Relaxed structures: Cmcm ZrSi(111) on Fm-3m TiC(100)

4 cells of ZrSi(111) on 12 of TiC(100), with [3-1-2] along [010]; the film is strained by +3.0% and −0.2% in the plane and −0.2% along its normal. The learned potential PET-MAD placed the film on the substrate, for up to three pairs of terminations. DFT then relaxed up to 6 Å on each side of the interface, with the rest of the substrate held and the rest of the film rigid, and the same atoms of each slab alone.

The interface (72 C, 40 Si, 72 Ti and 40 Zr atoms), relaxed in r2SCAN+rVV10:
224
Lattice="-6.1178 6.1178 0 -9.1767 -9.1767 0 0 0 38.4" pbc="T T F"
C -9.178 -6.118 7.24
C -6.119 -6.118 7.24
C -12.236 -3.059 7.24
C -9.178 -3.059 7.24
C -6.119 -3.059 7.24
C -3.06 -3.059 7.24
C -9.178 0 7.24
C -6.119 0 7.24
C -3.06 0 7.24
C -0.001 0 7.24
C -6.119 3.059 7.24
C -3.06 3.059 7.24
Ti -7.649 -7.647 7.341
Ti -10.708 -4.588 7.341
Ti -7.649 -4.588 7.341
Ti -4.59 -4.588 7.341
Ti -10.708 -1.529 7.341
Ti -7.649 -1.529 7.341
Ti -4.59 -1.529 7.341
Ti -1.531 -1.529 7.341
Ti -7.649 1.53 7.341
Ti -4.59 1.53 7.341
Ti -1.531 1.53 7.341
Ti -4.59 4.589 7.341
C -7.649 -7.648 9.414
Ti -9.178 -6.116 9.43
Ti -6.119 -6.116 9.43
C -10.708 -4.589 9.414
C -7.649 -4.589 9.414
C -4.59 -4.589 9.414
Ti -12.237 -3.057 9.43
Ti -9.178 -3.057 9.43
Ti -6.119 -3.057 9.43
Ti -3.06 -3.057 9.43
C -10.708 -1.53 9.414
C -7.649 -1.53 9.414
C -4.59 -1.53 9.414
C -1.531 -1.53 9.414
Ti -9.178 0.002 9.43
Ti -6.119 0.002 9.43
Ti -3.06 0.002 9.43
Ti -0.001 0.002 9.43
C -7.649 1.529 9.414
C -4.59 1.529 9.414
C -1.531 1.529 9.414
Ti -6.119 3.061 9.43
Ti -3.06 3.061 9.43
C -4.59 4.588 9.414
Ti -7.648 -7.645 11.575
C -9.177 -6.119 11.567
C -6.118 -6.119 11.567
Ti -10.707 -4.586 11.575
Ti -7.648 -4.586 11.575
Ti -4.589 -4.586 11.575
C -12.236 -3.06 11.567
C -9.177 -3.06 11.567
C -6.118 -3.06 11.567
C -3.059 -3.06 11.567
Ti -10.707 -1.527 11.575
Ti -7.648 -1.527 11.575
Ti -4.589 -1.527 11.575
Ti -1.53 -1.527 11.575
C -9.177 -0.001 11.567
C -6.118 -0.001 11.567
C -3.059 -0.001 11.567
C 0 -0.001 11.567
Ti -7.648 1.532 11.575
Ti -4.589 1.532 11.575
Ti -1.53 1.532 11.575
C -6.118 3.058 11.567
C -3.059 3.058 11.567
Ti -4.589 4.591 11.575
Ti -9.18 -9.171 13.708
C -10.708 -7.643 13.744
Ti -12.234 -6.116 13.715
Ti -9.17 -6.113 13.715
C -10.703 -4.586 13.745
C -7.636 -4.589 13.739
Ti -12.226 -3.05 13.723
Ti -9.182 -3.067 13.713
Ti -6.109 -3.067 13.713
Ti -3.064 -3.053 13.724
C -13.755 -1.532 13.737
C -10.705 -1.534 13.741
C -7.647 -1.528 13.749
C -1.539 -1.523 13.733
Ti -12.231 -0.006 13.73
Ti -9.19 0.009 13.714
Ti -6.111 0.016 13.711
Ti -3.069 0.008 13.717
C -7.653 1.537 13.739
C -4.595 1.536 13.735
Ti -6.126 3.057 13.715
C -13.761 -4.588 13.757
C -4.589 -4.586 13.761
C -4.593 -1.525 13.756
Ti -10.707 -7.636 15.825
Ti -13.763 -4.585 15.8
Ti -7.641 -1.524 15.768
Ti -1.54 -1.51 15.844
Ti -7.668 1.53 15.848
C -12.236 -6.099 15.948
C -9.164 -6.123 15.86
Ti -10.717 -4.598 15.871
Ti -7.614 -4.588 15.859
Ti -4.594 -4.581 15.881
C -9.144 -3.062 15.888
C -3.072 -3.045 15.916
Ti -13.757 -1.553 15.865
Ti -10.687 -1.534 15.889
Ti -4.614 -1.525 15.856
C -12.22 -0.003 15.925
C -9.175 -0.005 15.906
C -6.134 0.001 15.899
C -3.079 0.02 15.901
Ti -4.593 1.57 15.879
C -6.123 3.09 15.902
C -6.117 6.107 15.875
C -12.235 -3.075 15.954
C -6.117 -3.04 15.952
Ti -9.118 -6.125 17.865
Ti -9.119 -3.124 17.908
Ti -0.081 0.021 17.916
Ti -6.168 0.096 17.934
Ti -3.108 0.052 17.924
Ti -6.205 3.074 17.946
Ti -6.134 -3.064 18.048
Ti -12.2 -3.013 18.047
Ti -12.263 -0.064 17.994
Ti -9.185 0.012 17.957
Ti -9.111 3.087 17.963
C -7.68 -7.672 18.098
Ti -12.149 -6.134 18.053
C -10.633 -4.616 18.119
C -7.58 -4.6 18.133
C -10.658 -1.607 18.08
C -1.583 -1.467 18.09
C -7.668 1.536 18.09
C -4.634 1.581 18.064
C -10.665 -7.681 18.185
C -4.583 -4.56 18.317
C -4.637 -1.498 18.375
C -4.545 4.492 18.735
C -7.722 -1.429 18.755
Si -9.958 -4.818 19.937
Si -4.909 -0.484 20.031
Si -10.67 0.528 20.046
Si -5.837 4.852 20.1
Zr -8.776 -7.584 20.298
Zr -9.69 -2.003 20.321
Zr -4.82 2.202 20.29
Zr -4.246 -3.022 20.42
Zr -7.768 0.571 20.532
Zr -7.283 -4.729 20.599
Si -6.9 -2.044 20.57
Zr -2.22 -0.214 20.641
Si -12.251 -1.219 20.845
Si -7.553 3.272 20.784
Si -11.408 -6.594 20.938
Zr -12.481 -4.059 20.883
Si -10.104 -7.767 22.64
Si -5.59 -3.182 22.642
Si -6.282 2.136 22.597
Si -10.943 -2.394 22.654
Zr -5.274 -0.48 22.717
Zr -9.898 -4.995 22.753
Zr -10.638 0.35 22.759
Zr -6.011 4.906 22.791
Zr -8.195 -2.138 23.215
Zr -13.556 -1.364 23.299
Zr -3.605 2.408 23.313
Zr -8.949 3.183 23.294
Si -7.222 -4.749 23.434
Si -2.592 -0.188 23.434
Si -7.946 0.587 23.413
Si -12.552 -3.981 23.525
Si -11.203 -5.166 25.154
Si -6.615 -0.577 25.154
Si -11.968 0.187 25.154
Si -7.38 4.776 25.154
Zr -10.178 -7.762 25.33
Zr -5.589 -3.174 25.33
Zr -10.942 -2.409 25.33
Zr -6.354 2.179 25.33
Zr -8.527 -4.888 25.851
Zr -13.88 -4.124 25.851
Zr -3.938 -0.3 25.851
Zr -9.291 0.465 25.851
Si -7.498 -7.486 26.027
Si -2.91 -2.898 26.027
Si -8.263 -2.133 26.027
Si -3.674 2.455 26.027
Si -6.921 -3.287 27.702
Si -12.274 -2.522 27.702
Si -2.333 1.302 27.702
Si -7.686 2.066 27.702
Zr -5.916 -5.887 27.899
Zr -11.27 -5.122 27.899
Zr -1.328 -1.299 27.899
Zr -6.681 -0.534 27.899
Zr -8.85 -7.583 28.408
Zr -4.262 -2.995 28.408
Zr -9.615 -2.23 28.408
Zr -5.027 2.358 28.408
Si -8.575 -4.841 28.563
Si -13.928 -4.077 28.563
Si -3.987 -0.253 28.563
Si -9.34 0.512 28.563
Zr -7.037 -3.223 30.377
Zr -12.39 -2.459 30.377
Zr -2.449 1.365 30.377
Zr -7.802 2.13 30.377
Si -7.302 -5.991 30.477
Si -12.655 -5.227 30.477
Si -2.713 -1.403 30.477
Si -8.067 -0.638 30.477
Zr -9.927 -4.942 30.842
Zr -5.339 -0.354 30.842
Zr -10.692 0.411 30.842
Zr -6.103 4.999 30.842
Si -8.978 -7.602 31.207
Si -4.39 -3.014 31.207
Si -9.743 -2.249 31.207
Si -5.154 2.339 31.207

The strained slab of Cmcm ZrSi(111) alone (40 Si and 40 Zr atoms), relaxed in r2SCAN+rVV10:
80
Lattice="-6.1178 6.1178 0 -9.1767 -9.1767 0 0 0 25.6" pbc="T T F"
Si -9.736 -4.951 7.181
Si -5.148 -0.362 7.181
Si -10.501 0.402 7.181
Si -5.913 4.991 7.181
Zr -8.801 -7.609 7.532
Zr -4.213 -3.02 7.532
Zr -9.566 -2.256 7.532
Zr -4.977 2.333 7.532
Si -11.44 -6.554 7.894
Si -6.851 -1.965 7.894
Si -12.205 -1.2 7.894
Si -7.616 3.388 7.894
Zr -7.086 -4.722 8.015
Zr -12.439 -3.957 8.015
Zr -2.497 -0.134 8.015
Zr -7.85 0.631 8.015
Si -10.146 -7.704 9.819
Si -5.558 -3.115 9.819
Si -10.911 -2.351 9.819
Si -6.323 2.238 9.819
Zr -9.866 -4.955 9.973
Zr -5.277 -0.367 9.973
Zr -10.63 0.398 9.973
Zr -6.042 4.986 9.973
Zr -8.2 -2.087 10.487
Zr -13.553 -1.322 10.487
Zr -3.612 2.501 10.487
Zr -8.965 3.266 10.487
Si -7.199 -4.684 10.692
Si -12.552 -3.919 10.692
Si -2.611 -0.095 10.692
Si -7.964 0.67 10.692
Si -11.203 -5.089 12.365
Si -6.614 -0.5 12.365
Si -11.967 0.264 12.365
Si -7.379 4.853 12.365
Zr -10.177 -7.685 12.541
Zr -5.589 -3.097 12.541
Zr -10.942 -2.332 12.541
Zr -6.354 2.256 12.541
Zr -8.526 -4.811 13.062
Zr -13.879 -4.047 13.062
Zr -3.938 -0.223 13.062
Zr -9.291 0.542 13.062
Si -7.498 -7.409 13.238
Si -2.909 -2.821 13.238
Si -8.262 -2.056 13.238
Si -3.674 2.532 13.238
Si -6.921 -3.21 14.913
Si -12.274 -2.445 14.913
Si -2.333 1.379 14.913
Si -7.686 2.143 14.913
Zr -5.916 -5.81 15.11
Zr -11.269 -5.045 15.11
Zr -1.328 -1.222 15.11
Zr -6.681 -0.457 15.11
Zr -8.85 -7.506 15.619
Zr -4.261 -2.918 15.619
Zr -9.615 -2.153 15.619
Zr -5.026 2.436 15.619
Si -8.574 -4.764 15.774
Si -13.928 -4 15.774
Si -3.986 -0.176 15.774
Si -9.339 0.589 15.774
Zr -7.037 -3.146 17.588
Zr -12.39 -2.382 17.588
Zr -2.449 1.442 17.588
Zr -7.802 2.207 17.588
Si -7.301 -5.914 17.688
Si -12.655 -5.15 17.688
Si -2.713 -1.326 17.688
Si -8.066 -0.561 17.688
Zr -9.927 -4.865 18.053
Zr -5.338 -0.277 18.053
Zr -10.691 0.488 18.053
Zr -6.103 5.076 18.053
Si -8.978 -7.525 18.418
Si -4.389 -2.937 18.418
Si -9.742 -2.172 18.418
Si -5.154 2.416 18.418
